Relaxed surfaces of Hf3B4Cd2 (P-3m1)

Miller indices refer to the conventional cell with roughly a = 3.1 Å, c = 14.2 Å. A slab's termination, or an adsorbate's site, needn't be the most stable one. Unless it was free, the lattice is the bulk crystal's, which may come from another functional.

A (0001) slab (4 B, 2 Cd and 3 Hf atoms), relaxed in r2SCAN:
9
Lattice="3.1532 0 0 -1.5766 2.7307 0 0 0 26.8642" pbc="T T F"
Cd 1.577 0.91 7.466
Hf 0 0 10.009
B 1.577 0.91 11.691
B 0 1.82 11.68
Hf 0 0 13.432
B 1.577 0.91 15.185
B 0 1.82 15.173
Hf 0 0 16.855
Cd 0 1.82 19.398

A (11-20) slab (28 B, 14 Cd and 21 Hf atoms), relaxed in r2SCAN:
63
Lattice="5.4615 0 0 0 14.346 0 0 0 24.4595" pbc="T T F"
Hf 0.023 3.161 7.403
Hf 5.438 11.185 7.403
Hf 0 0 7.476
B 1.842 1.708 7.547
B 3.626 1.728 7.537
B 1.836 12.618 7.537
B 3.619 12.638 7.547
Cd 1.79 5.908 7.599
Cd 3.671 8.438 7.599
Cd 4.591 5.866 8.873
Cd 0.871 8.48 8.873
Hf 2.731 0 9.035
Hf 2.727 3.38 9.005
Hf 2.734 10.966 9.005
B 0.907 1.722 9.083
B 4.555 1.71 9.079
B 0.906 12.635 9.079
B 4.555 12.624 9.083
Hf 0.006 3.397 10.629
Hf 5.456 10.949 10.629
Hf 0 0 10.668
B 1.821 1.745 10.653
B 3.642 1.76 10.652
Cd 1.821 5.951 10.685
Cd 3.641 8.395 10.685
B 1.82 12.586 10.652
B 3.641 12.6 10.653
Hf 2.731 0 12.23
B 0.914 1.76 12.23
B 4.548 1.752 12.23
Hf 2.732 3.415 12.23
Cd 4.587 5.907 12.23
Cd 0.874 8.439 12.23
Hf 2.73 10.931 12.23
B 0.914 12.594 12.23
B 4.547 12.586 12.23
Hf 0 0 13.792
B 1.821 1.745 13.807
B 3.642 1.76 13.808
Hf 0.006 3.397 13.831
Cd 1.821 5.951 13.774
Cd 3.641 8.395 13.774
Hf 5.456 10.949 13.831
B 1.82 12.586 13.808
B 3.641 12.6 13.807
Hf 2.731 0 15.424
B 0.907 1.722 15.376
B 4.555 1.71 15.38
B 0.906 12.635 15.38
B 4.555 12.624 15.376
Hf 2.727 3.38 15.455
Hf 2.734 10.966 15.455
Cd 4.591 5.866 15.587
Cd 0.871 8.48 15.587
B 1.842 1.708 16.913
B 3.626 1.728 16.923
Cd 1.79 5.908 16.861
Cd 3.671 8.438 16.861
B 1.836 12.618 16.923
B 3.619 12.638 16.913
Hf 0 0 16.983
Hf 0.023 3.161 17.057
Hf 5.438 11.185 17.057

A (11-21) slab (28 B, 14 Cd and 21 Hf atoms), relaxed in r2SCAN with the first 25 atoms held:
63
Lattice="5.4615 0 0 2.7307 14.4323 0 0 0 25.699" pbc="T T F"
Hf 2.731 10.344 10.909
B 4.551 12.005 11.091
B 6.372 12.017 11.093
Hf 2.731 13.743 11.282
B 1.82 1.037 11.472
B 3.641 1.05 11.473
Hf 5.461 2.71 11.656
Cd 1.82 5.208 11.93
Cd 3.641 7.675 12.201
Hf 5.461 10.172 12.476
B 3.641 11.845 12.66
B 7.282 11.833 12.658
Hf 5.461 13.571 12.849
B 0.91 0.877 13.041
B 4.551 0.865 13.039
Hf 2.731 2.538 13.223
Cd 4.551 5.035 13.498
Cd 6.372 7.502 13.769
Hf 2.731 10 14.043
B 4.551 11.661 14.226
B 6.372 11.673 14.227
Hf 2.731 13.399 14.417
B 1.82 0.693 14.606
B 3.641 0.705 14.608
Hf 5.461 2.366 14.79
Cd 6.5 8.155 7.728
Hf 2.717 10.924 7.726
B 4.568 12.344 8.002
B 6.349 12.357 8.007
Hf 2.733 14.077 8.124
B 1.848 1.34 8.38
B 3.628 1.363 8.372
Hf 5.496 2.796 8.375
Cd 1.91 5.481 8.654
Cd 3.715 8.039 8.908
Hf 5.467 10.554 9.305
B 3.637 12.203 9.535
B 7.287 12.194 9.537
Hf 5.463 13.914 9.67
B 0.908 1.195 9.911
B 4.558 1.188 9.903
Hf 2.729 2.848 10.013
Cd 4.655 5.347 10.033
Cd 6.374 7.816 10.724
Cd 1.818 4.894 14.975
Cd 3.537 7.363 15.666
Hf 5.463 9.862 15.686
B 3.634 11.522 15.796
B 7.284 11.515 15.788
Hf 5.459 13.228 16.029
B 0.905 0.516 16.162
B 4.555 0.507 16.164
Hf 2.725 2.156 16.394
Cd 4.478 4.671 16.791
Cd 6.282 7.229 17.045
Hf 2.696 9.914 17.324
B 4.564 11.347 17.327
B 6.344 11.37 17.319
Hf 2.728 13.065 17.575
B 1.843 0.353 17.692
B 3.624 0.366 17.697
Hf 5.476 1.786 17.973
Cd 1.692 4.555 17.971

A (01-13) slab (20 B, 10 Cd and 15 Hf atoms), relaxed in r2SCAN:
45
Lattice="3.1532 0 0 -1.5766 16.5203 0 0 0 25.9126" pbc="T T F"
Hf 0 9.517 7.565
Cd 1.577 6.742 7.655
B 1.577 11.178 7.803
Cd 0 4.093 8.162
Hf 1.577 13.68 8.334
B 0 15.517 8.302
B 0 11.734 8.43
Hf 1.577 1.399 8.851
B 1.577 16.048 8.896
B 0 12.645 10.01
Hf 1.577 10.737 10.102
Cd 0 8.063 10.22
B 0 0.497 10.492
Cd 1.577 5.523 10.6
Hf 0 15.074 10.698
B 1.577 13.131 10.773
Hf 0 2.893 11.108
B 1.577 0.998 11.244
B 1.577 14.061 12.356
Hf 0 12.185 12.457
B 1.577 1.969 12.79
Cd 1.577 9.542 12.882
Hf 0 0 12.956
Cd 0 6.978 13.03
B 0 14.551 13.122
Hf 1.577 4.335 13.455
B 0 2.46 13.557
B 0 15.522 14.668
Hf 1.577 13.627 14.805
B 0 3.389 15.14
Hf 1.577 1.446 15.215
Cd 0 10.997 15.313
B 1.577 16.023 15.421
Cd 1.577 8.458 15.693
Hf 0 5.783 15.81
B 1.577 3.875 15.902
B 0 0.472 17.017
Hf 0 15.122 17.062
B 1.577 4.786 17.483
B 1.577 1.003 17.61
Hf 0 2.84 17.578
Cd 1.577 12.428 17.751
B 0 5.342 18.109
Hf 1.577 7.004 18.348
Cd 0 9.778 18.257

A (11-23) slab (28 B, 14 Cd and 21 Hf atoms), relaxed in r2SCAN with the first 27 atoms held:
63
Lattice="5.4615 0 0 2.7307 15.1055 0 0 0 26.1252" pbc="T T F"
B 3.641 10.988 11.021
B 7.282 10.976 11.018
Hf 5.461 1.273 11.139
Cd 6.372 6.51 11.205
Hf 5.461 12.637 11.565
Cd 1.82 3.659 11.925
Hf 2.731 8.896 11.992
B 3.641 14.298 12.113
B 7.282 14.287 12.109
B 4.551 10.483 12.515
B 6.372 10.494 12.519
Hf 2.731 0.779 12.636
Cd 3.641 6.016 12.702
Hf 2.731 12.144 13.063
Cd 4.551 3.166 13.423
Hf 5.461 8.402 13.489
B 4.551 13.793 13.606
B 6.372 13.805 13.61
B 1.82 9.989 14.012
B 3.641 10 14.016
Hf 5.461 0.286 14.133
Cd 6.372 5.523 14.2
Hf 5.461 11.65 14.56
Cd 1.82 2.672 14.92
Hf 2.731 7.909 14.987
B 3.641 13.311 15.108
B 7.282 13.299 15.104
Hf 5.499 10.651 7.537
B 3.633 11.97 8.067
B 7.305 11.976 8.071
Cd 6.523 7.553 8.305
Hf 5.463 13.66 8.559
Cd 2.049 4.729 9.005
Hf 2.75 9.954 8.989
B 0.887 0.175 9.179
B 4.573 0.169 9.181
Hf 2.723 1.609 9.482
Cd 3.786 7.062 9.519
B 4.56 11.518 9.539
B 6.377 11.527 9.547
Cd 4.73 4.112 10.024
Hf 2.734 13.16 10.023
Hf 5.459 9.432 10.481
B 4.554 14.778 10.624
B 6.367 14.792 10.629
B 4.556 9.495 15.497
B 6.369 9.509 15.502
Hf 5.464 14.855 15.645
Cd 3.462 5.069 16.101
Hf 2.728 11.127 16.102
Cd 4.406 2.119 16.606
Hf 5.469 7.572 16.644
B 4.546 12.76 16.578
B 6.363 12.769 16.586
B 1.844 9.007 16.946
B 3.619 9.013 16.944
Cd 6.143 4.453 17.12
Hf 2.712 14.333 17.136
Hf 5.46 10.627 17.566
Cd 1.669 1.629 17.82
B 3.618 12.311 18.054
B 7.29 12.317 18.059
Hf 5.424 13.636 18.588

A (11-26) slab (32 B, 16 Cd and 24 Hf atoms), relaxed in r2SCAN with the first 32 atoms held:
72
Lattice="5.4615 0 0 0 17.184 0 0 0 28.1121" pbc="T T F"
B 0.91 12.569 11.728
B 4.551 12.559 11.722
Hf 0 10.241 12.082
B 0.91 7.923 12.442
B 4.551 7.913 12.435
Hf 2.731 13.963 12.648
Cd 1.82 16.929 12.715
Cd 0.91 2.685 12.765
Hf 0 5.65 12.832
B 1.82 11.691 13.038
B 3.641 11.701 13.044
Hf 2.731 9.373 13.398
B 1.82 7.045 13.751
B 3.641 7.055 13.758
Hf 0 13.096 13.964
Cd 4.551 16.061 14.031
Cd 3.641 1.817 14.081
Hf 2.731 4.782 14.148
B 0.91 10.833 14.361
B 4.551 10.823 14.354
Hf 0 8.505 14.714
B 0.91 6.187 15.074
B 4.551 6.177 15.068
Hf 2.731 12.228 15.28
Cd 1.82 15.193 15.347
Cd 0.91 0.949 15.397
Hf 0 3.915 15.464
B 1.82 9.955 15.67
B 3.641 9.965 15.677
Hf 2.731 7.637 16.03
B 1.82 5.309 16.384
B 3.641 5.319 16.39
Cd 0.806 6.295 7.63
Hf 0.032 9.412 7.672
B 3.624 10.513 8.539
B 1.847 10.52 8.553
Cd 3.674 5.281 8.874
Hf 2.746 8.328 8.897
Hf 0.002 12.019 9.451
B 4.56 9.695 9.841
B 0.914 9.7 9.851
Cd 0.982 4.428 10.106
Hf 5.447 7.429 10.187
B 1.849 13.413 10.464
B 3.615 13.411 10.461
Hf 2.733 11.149 10.743
B 1.822 8.788 11.129
B 3.64 8.796 11.133
Hf 5.455 14.724 11.111
Cd 4.611 0.588 11.404
Cd 3.676 3.496 11.364
Hf 2.726 6.502 11.517
Hf 0.005 11.376 16.596
Cd 3.581 0.106 16.708
Cd 4.516 14.382 16.748
Hf 2.737 3.154 17.001
B 0.908 9.09 16.983
B 4.552 9.082 16.98
Hf 5.459 6.729 17.369
B 0.881 4.465 17.648
B 4.577 4.467 17.651
Hf 2.745 10.449 17.925
Cd 1.748 13.45 18.006
B 1.817 8.178 18.261
B 3.632 8.184 18.271
Hf 2.728 5.859 18.661
Hf 5.446 9.55 19.215
Cd 4.518 12.597 19.238
B 0.884 7.358 19.559
B 4.568 7.365 19.573
Hf 2.698 8.466 20.441
Cd 1.925 11.583 20.483

A (11-22) slab (28 B, 14 Cd and 21 Hf atoms), relaxed in r2SCAN with the first 25 atoms held:
63
Lattice="5.4615 0 0 0 14.6884 0 0 0 26.2465" pbc="T T F"
Cd 4.551 4.778 11.047
Hf 0 13.335 11.314
Cd 0.91 7.202 11.58
B 1.82 0.343 11.687
B 3.641 0.354 11.689
Hf 0 1.986 12.048
Hf 2.731 9.656 12.12
B 0.91 11.3 12.481
B 4.551 11.288 12.478
Cd 1.82 4.44 12.587
Hf 2.731 12.996 12.854
Cd 3.641 6.864 13.12
B 0.91 0.016 13.229
B 4.551 0.004 13.226
Hf 2.731 1.647 13.588
Hf 0 9.318 13.659
B 1.82 10.95 14.018
B 3.641 10.961 14.021
Cd 4.551 4.102 14.127
Hf 0 12.658 14.393
Cd 0.91 6.525 14.66
B 1.82 14.354 14.766
B 3.641 14.366 14.769
Hf 0 1.309 15.127
Hf 2.731 8.98 15.199
Hf 0.047 10.926 7.515
B 1.851 12.295 7.905
B 3.634 12.288 7.904
Hf 0.009 14.02 8.213
B 1.841 0.987 8.649
B 3.63 1.014 8.644
Cd 1.029 7.938 8.573
Hf 0.03 2.446 8.831
Hf 2.749 10.378 9.036
Cd 1.828 5.102 9.405
B 0.92 12.009 9.423
B 4.563 11.997 9.414
Hf 2.74 13.683 9.724
Cd 3.731 7.522 9.856
B 4.557 0.666 10.148
B 0.907 0.672 10.155
Hf 2.724 2.309 10.431
Hf 5.458 10.023 10.571
B 1.825 11.631 10.944
B 3.646 11.637 10.945
B 4.556 10.611 15.546
Cd 1.839 3.77 15.572
B 0.909 10.627 15.55
Hf 2.732 12.291 15.969
B 0.9 13.99 16.291
B 4.553 13.981 16.293
Cd 3.383 6.272 16.639
Hf 2.714 0.896 16.708
Hf 0.003 8.813 16.874
B 1.844 10.267 17.037
B 3.616 10.274 17.032
Cd 4.364 3.315 17.421
Hf 0.001 11.943 17.489
Cd 0.571 5.729 17.597
B 1.839 13.644 17.791
B 3.62 13.658 17.798
Hf 0.01 0.339 18.244
Cd 1.575 3.065 18.504

A (11-22) slab (28 B, 14 Cd and 21 Hf atoms), relaxed in r2SCAN:
63
Lattice="5.4615 0 0 0 14.6884 0 0 0 25.7071" pbc="T T F"
Hf 0.039 10.914 7.516
B 1.844 12.272 7.916
B 3.626 12.263 7.912
Cd 4.775 5.452 8.183
Hf 0.003 13.989 8.207
Cd 0.93 7.954 8.49
B 1.845 0.958 8.626
B 3.628 0.966 8.622
Hf 0.007 2.418 8.756
Hf 2.736 10.36 9.046
Cd 1.999 5.062 9.138
B 0.912 11.99 9.434
B 4.558 11.978 9.425
Hf 2.736 13.661 9.726
Cd 3.628 7.555 9.946
B 4.56 0.645 10.128
B 0.911 0.657 10.131
Hf 2.735 2.288 10.395
Hf 5.45 10.009 10.581
B 1.821 11.612 10.954
B 3.642 11.621 10.956
Cd 4.619 4.711 11.065
Hf 0.001 13.327 11.328
Cd 0.881 7.18 11.549
B 1.824 0.343 11.671
B 3.644 0.357 11.673
Hf 0.014 1.957 12.005
Hf 2.723 9.647 12.147
Cd 1.852 4.446 12.547
B 0.914 11.281 12.492
B 4.544 11.273 12.491
Hf 2.731 12.996 12.854
B 0.917 0.031 13.216
B 4.547 0.023 13.215
Cd 3.61 6.858 13.16
Hf 2.739 1.657 13.56
Hf 5.448 9.347 13.702
B 1.817 10.947 14.034
B 3.637 10.96 14.036
Cd 4.581 4.124 14.158
Hf 5.46 12.665 14.379
Cd 0.842 6.593 14.642
B 1.82 14.371 14.752
B 3.64 14.38 14.753
Hf 0.011 1.295 15.126
Hf 2.726 9.016 15.312
B 4.55 10.646 15.576
B 0.902 10.659 15.579
Cd 1.834 3.749 15.761
Hf 2.726 12.331 15.981
B 0.903 14.014 16.282
B 4.549 14.003 16.274
Cd 3.463 6.242 16.569
Hf 2.726 0.943 16.661
Hf 5.455 8.886 16.951
B 1.833 10.338 17.085
B 3.616 10.346 17.081
Cd 4.531 3.35 17.217
Cd 0.686 5.852 17.525
Hf 5.458 12.004 17.5
B 1.835 13.729 17.795
B 3.618 13.72 17.791
Hf 5.422 0.39 18.191

A (10-12) slab (20 B, 10 Cd and 15 Hf atoms), relaxed in r2SCAN:
45
Lattice="3.1532 0 0 0 15.3504 0 0 0 27.8792" pbc="T T F"
Hf 0 3.061 7.532
B 1.577 1.448 7.954
Cd 1.577 8.227 8.566
B 0 1.029 8.678
Hf 1.577 14.462 8.914
Cd 1.577 5.267 9.001
B 0 12.664 9.18
B 1.577 12.237 9.85
Hf 0 10.376 10.068
Hf 1.577 2.302 10.161
B 0 0.39 10.377
Cd 0 7.171 10.94
B 1.577 0.061 11.221
Hf 0 13.48 11.474
B 1.577 11.515 11.578
Cd 0 4.278 11.85
B 0 11.166 12.406
Hf 1.577 9.277 12.616
Hf 0 1.268 12.709
B 1.577 14.748 12.936
Cd 1.577 6.248 13.477
B 0 14.413 13.778
Hf 1.577 12.436 13.94
B 0 10.459 14.101
Cd 1.577 3.273 14.402
B 1.577 10.124 14.943
Hf 0 8.253 15.17
Hf 1.577 0.244 15.263
B 0 13.706 15.473
Cd 0 5.243 16.029
B 1.577 13.357 16.301
Hf 0 11.392 16.405
B 1.577 9.46 16.658
Cd 0 2.35 16.939
B 0 9.131 17.502
Hf 1.577 7.219 17.718
Hf 0 14.495 17.811
B 1.577 12.634 18.029
B 0 12.207 18.699
Cd 1.577 4.254 18.879
Hf 1.577 10.409 18.965
B 0 8.492 19.201
Cd 1.577 1.294 19.313
B 1.577 8.073 19.925
Hf 0 6.46 20.347

A (11-24) slab (32 B, 16 Cd and 24 Hf atoms), relaxed in r2SCAN with the first 30 atoms held:
72
Lattice="5.4615 0 0 0 15.6709 0 0 0 27.8552" pbc="T T F"
Hf 2.731 15.629 11.695
Hf 2.731 8.099 11.83
Hf 0 11.864 11.763
Cd 3.641 5.165 12.262
B 0.91 9.64 12.507
B 4.551 9.629 12.502
B 1.82 13.454 12.462
B 3.641 13.465 12.466
Cd 4.551 2.258 12.707
Hf 0 14.994 13.139
Hf 2.731 11.23 13.206
Hf 0 7.465 13.273
Cd 0.91 4.53 13.705
B 1.82 8.994 13.945
B 0.91 12.831 13.91
B 4.551 12.82 13.905
B 3.641 9.005 13.95
Cd 1.82 1.624 14.15
Hf 0 10.595 14.649
Hf 2.731 14.36 14.582
Hf 2.731 6.83 14.716
Cd 3.641 3.896 15.149
B 1.82 12.185 15.348
B 0.91 8.371 15.394
B 4.551 8.36 15.389
B 3.641 12.196 15.353
Cd 4.551 0.989 15.593
Hf 0 13.726 16.025
Hf 2.731 9.961 16.093
Hf 0 6.196 16.16
Hf 0.031 10.31 7.55
Cd 0.844 7.27 7.967
B 1.849 11.541 8.231
B 3.625 11.536 8.221
Hf 2.755 9.431 8.942
Hf 0.003 13.176 8.87
Cd 3.73 6.417 9.358
B 4.561 10.946 9.642
B 0.917 10.952 9.65
B 1.844 14.714 9.64
B 3.616 14.718 9.636
Cd 4.782 3.568 9.839
Hf 5.451 0.449 10.064
Hf 2.733 12.534 10.285
Hf 5.45 8.769 10.378
Cd 1.036 5.816 10.726
Cd 2.014 2.875 10.823
B 0.906 14.101 11.036
B 4.554 14.087 11.029
B 1.824 10.271 11.062
B 3.642 10.28 11.066
B 1.825 7.724 16.819
B 3.638 7.738 16.826
B 4.55 11.544 16.789
B 0.907 11.554 16.793
Cd 0.717 3.278 17.032
Cd 1.695 0.338 17.129
Hf 2.742 13.056 17.478
Hf 5.459 9.291 17.57
Hf 2.742 5.705 17.792
Cd 3.41 2.586 18.017
B 0.887 7.111 18.215
B 4.576 7.107 18.22
B 1.814 10.873 18.205
B 3.632 10.878 18.213
Cd 4.463 15.408 18.497
Hf 5.437 12.394 18.913
Hf 2.728 8.648 18.985
B 0.882 10.284 19.625
B 4.567 10.289 19.634
Cd 1.887 14.555 19.888
Hf 2.7 11.515 20.305

A (11-24) slab (48 B, 24 Cd and 36 Hf atoms), relaxed in r2SCAN with the first 30 atoms held:
108
Lattice="5.4615 0 0 0 15.6709 0 0 0 33.6284" pbc="T T F"
Hf 0 10.595 14.649
Hf 2.731 14.36 14.582
Hf 2.731 6.83 14.716
Cd 3.641 3.896 15.149
B 1.82 12.185 15.348
B 0.91 8.371 15.394
B 4.551 8.36 15.389
B 3.641 12.196 15.353
Cd 4.551 0.989 15.593
Hf 0 13.726 16.025
Hf 2.731 9.961 16.093
Hf 0 6.196 16.16
Cd 0.91 3.261 16.592
B 1.82 7.725 16.832
B 3.641 7.736 16.837
B 0.91 11.562 16.796
B 4.551 11.551 16.791
Cd 1.82 0.355 17.036
Hf 0 9.326 17.536
Hf 2.731 13.091 17.469
Hf 2.731 5.561 17.603
Cd 3.641 2.627 18.035
B 1.82 10.916 18.235
B 3.641 10.927 18.24
B 0.91 7.102 18.28
B 4.551 7.091 18.275
Cd 4.551 15.391 18.48
Hf 0 12.457 18.912
Hf 0 4.927 19.046
Hf 2.731 8.692 18.979
Hf 0.027 10.261 7.562
Cd 0.848 7.23 7.991
B 1.847 11.493 8.235
B 3.625 11.491 8.225
Hf 0.003 13.129 8.852
Hf 2.755 9.4 8.962
Cd 3.711 6.402 9.354
B 1.839 14.663 9.591
B 3.626 14.67 9.587
Cd 4.823 3.575 9.72
B 0.917 10.922 9.661
B 4.56 10.919 9.654
Hf 5.459 0.409 9.99
Hf 2.733 12.503 10.283
Hf 5.448 8.746 10.395
Cd 2.047 2.863 10.69
Cd 1.034 5.805 10.757
B 0.905 14.079 11.01
B 4.556 14.065 11.004
B 1.822 10.256 11.076
B 3.643 10.266 11.08
Hf 2.729 15.616 11.584
Hf 0.002 11.859 11.786
Hf 2.728 8.094 11.852
Cd 3.672 5.135 12.232
Cd 4.647 2.228 12.537
B 0.913 9.628 12.516
B 4.55 9.621 12.515
B 1.82 13.463 12.459
B 3.639 13.476 12.462
Hf 0.001 14.984 13.107
Hf 2.731 11.23 13.219
Hf 5.458 7.457 13.274
Cd 0.916 4.515 13.622
B 0.912 12.841 13.913
B 4.548 12.831 13.908
Cd 1.848 1.664 14.043
B 1.819 8.992 13.951
B 3.643 9.001 13.956
Cd 0.883 1.952 19.585
B 1.819 6.446 19.716
B 3.644 6.456 19.72
B 0.911 10.295 19.678
B 4.55 10.286 19.673
Cd 1.815 14.772 20.007
Hf 0 8.057 20.409
Hf 2.734 11.83 20.354
Hf 2.729 4.303 20.521
Cd 3.545 1.388 21.091
B 1.818 9.659 21.113
B 3.642 9.666 21.114
B 0.911 5.824 21.169
B 4.553 5.811 21.166
Cd 4.52 14.152 21.396
Hf 2.729 7.428 21.843
Hf 0.003 11.193 21.776
Hf 0.002 3.671 22.044
B 4.549 9.021 22.548
B 1.826 5.208 22.619
B 3.636 5.222 22.625
B 0.909 9.031 22.553
Cd 0.684 0.753 22.938
Cd 1.696 13.482 22.871
Hf 2.745 10.541 23.234
Hf 5.459 6.784 23.345
Hf 2.733 3.207 23.638
Cd 3.369 0.041 23.908
B 0.892 4.624 24.037
B 4.566 4.617 24.041
B 1.814 8.365 23.967
B 3.633 8.368 23.974
Cd 4.481 12.885 24.275
Hf 5.438 9.887 24.666
Hf 2.728 6.158 24.776
B 0.884 7.794 25.394
B 4.567 7.796 25.403
Cd 1.882 12.057 25.637
Hf 2.704 9.026 26.066

A (20-27) slab (40 B, 20 Cd and 30 Hf atoms), relaxed in r2SCAN:
90
Lattice="3.1532 0 0 1.5766 34.4763 0 0 0 26.5019" pbc="T T F"
Cd 3.153 5.971 7.743
Hf 1.577 34.014 7.781
B 3.153 32.347 7.859
B 1.577 28.039 8.187
Hf 3.153 29.873 8.321
Cd 1.577 19.368 8.388
B 1.577 31.793 8.481
Hf 1.577 16.261 8.705
Cd 1.577 22.41 8.688
Hf 1.577 25.629 8.661
B 3.153 27.487 8.75
B 3.153 14.58 8.859
B 1.577 10.272 9.13
Hf 3.153 12.095 9.286
Hf 1.577 7.832 9.497
B 1.577 14.039 9.48
Cd 1.577 1.416 9.651
Cd 1.577 4.381 9.726
B 3.153 9.706 9.683
B 1.577 30.826 10.02
Hf 3.153 32.745 10.199
B 3.153 26.458 10.315
Hf 1.577 28.387 10.606
Cd 3.153 17.923 10.832
Cd 3.153 20.897 10.849
Hf 3.153 24.041 10.78
B 3.153 30.329 10.776
B 1.577 13.026 10.995
B 1.577 25.931 11.043
B 3.153 8.61 11.222
Hf 3.153 14.936 11.207
Hf 1.577 10.562 11.546
Hf 3.153 6.174 11.737
B 3.153 12.513 11.741
Cd 3.153 2.946 11.904
B 1.577 8.078 11.945
Cd 1.577 34.367 12.248
B 3.153 29.32 12.315
B 1.577 24.863 12.514
Hf 1.577 31.209 12.499
Hf 3.153 26.832 12.793
Hf 1.577 22.46 13.017
Cd 1.577 19.365 13.087
B 1.577 28.802 13.06
B 3.153 11.477 13.252
B 3.153 24.34 13.25
B 1.577 7.015 13.442
Cd 1.577 16.452 13.415
Hf 1.577 13.357 13.485
Hf 3.153 8.985 13.709
Hf 1.577 4.608 14.003
B 1.577 10.954 13.988
B 3.153 6.497 14.187
Cd 1.577 1.45 14.254
B 1.577 27.739 14.557
Cd 3.153 32.871 14.598
B 3.153 23.304 14.761
Hf 3.153 29.643 14.764
Hf 1.577 25.255 14.956
Hf 3.153 20.881 15.295
B 3.153 27.207 15.28
B 1.577 9.886 15.459
B 1.577 22.791 15.507
B 3.153 5.488 15.726
Hf 3.153 11.776 15.721
Cd 3.153 14.92 15.653
Cd 3.153 17.894 15.67
Hf 1.577 7.43 15.896
B 3.153 9.359 16.187
Hf 3.153 3.072 16.303
B 1.577 4.991 16.482
B 3.153 26.111 16.819
Cd 1.577 31.436 16.776
Cd 1.577 34.401 16.851
B 1.577 21.778 17.022
Hf 1.577 27.985 17.005
Hf 3.153 23.722 17.216
B 1.577 25.545 17.372
B 3.153 21.237 17.643
B 3.153 8.33 17.752
Hf 1.577 10.188 17.841
Cd 1.577 13.407 17.814
Hf 1.577 19.556 17.797
B 1.577 4.024 18.021
Cd 1.577 16.449 18.114
Hf 3.153 5.945 18.181
B 1.577 7.778 18.315
B 3.153 3.47 18.643
Hf 1.577 1.803 18.721
Cd 3.153 29.846 18.758

A (11-25) slab (32 B, 16 Cd and 24 Hf atoms), relaxed in r2SCAN with the first 32 atoms held:
72
Lattice="5.4615 0 0 2.7307 16.3691 0 0 0 27.9655" pbc="T T F"
Hf 2.731 7.298 11.645
Cd 3.641 4.337 11.817
Hf 5.461 11.054 11.91
Cd 4.551 1.403 12.003
Hf 2.731 14.81 12.175
B 4.551 8.762 12.45
B 6.372 8.773 12.456
B 7.282 12.577 12.747
B 3.641 12.587 12.752
Hf 5.461 6.539 13.027
Cd 0.91 3.578 13.199
Hf 2.731 10.295 13.292
Cd 1.82 0.643 13.385
Hf 5.461 14.051 13.557
B 1.82 8.003 13.831
B 3.641 8.014 13.837
B 4.551 11.817 14.128
B 6.372 11.828 14.134
Hf 2.731 5.78 14.409
Cd 3.641 2.818 14.58
Hf 5.461 9.536 14.674
Cd 7.282 16.253 14.767
Hf 2.731 13.292 14.939
B 4.551 7.244 15.213
B 6.372 7.254 15.219
B 3.641 11.069 15.516
B 7.282 11.058 15.51
Hf 5.461 5.021 15.79
Cd 0.91 2.059 15.962
Hf 2.731 8.777 16.055
Cd 4.551 15.494 16.149
Hf 5.461 12.533 16.32
Hf 5.495 9.868 7.585
Cd 6.324 6.737 7.798
B 1.848 11.049 8.368
B 3.627 11.041 8.357
Hf 2.749 8.894 8.89
Cd 3.683 5.888 9.06
Hf 5.465 12.616 9.147
B 4.561 10.327 9.72
B 6.376 10.334 9.73
B 3.618 14.085 10.044
B 7.309 14.084 10.048
Hf 5.452 8.087 10.248
Cd 0.967 5.047 10.363
Hf 2.734 11.854 10.501
Cd 1.9 2.131 10.62
Hf 5.455 15.445 10.585
B 1.823 9.531 11.076
B 3.643 9.54 11.079
B 4.556 13.333 11.374
B 6.367 13.347 11.382
B 1.825 6.484 16.583
B 3.636 6.498 16.592
B 4.55 10.291 16.886
B 6.369 10.3 16.89
Cd 3.562 1.331 17.345
Hf 2.738 4.386 17.38
Hf 5.459 7.977 17.464
Cd 7.225 14.784 17.603
Hf 2.74 11.744 17.718
B 4.574 5.746 17.922
B 6.344 5.747 17.917
B 1.817 9.497 18.236
B 3.632 9.504 18.245
Hf 2.728 7.215 18.818
Cd 4.509 13.943 18.906
Hf 5.443 10.937 19.076
B 4.566 8.79 19.609
B 6.344 8.782 19.598
Cd 7.33 13.094 20.167
Hf 2.697 9.963 20.381
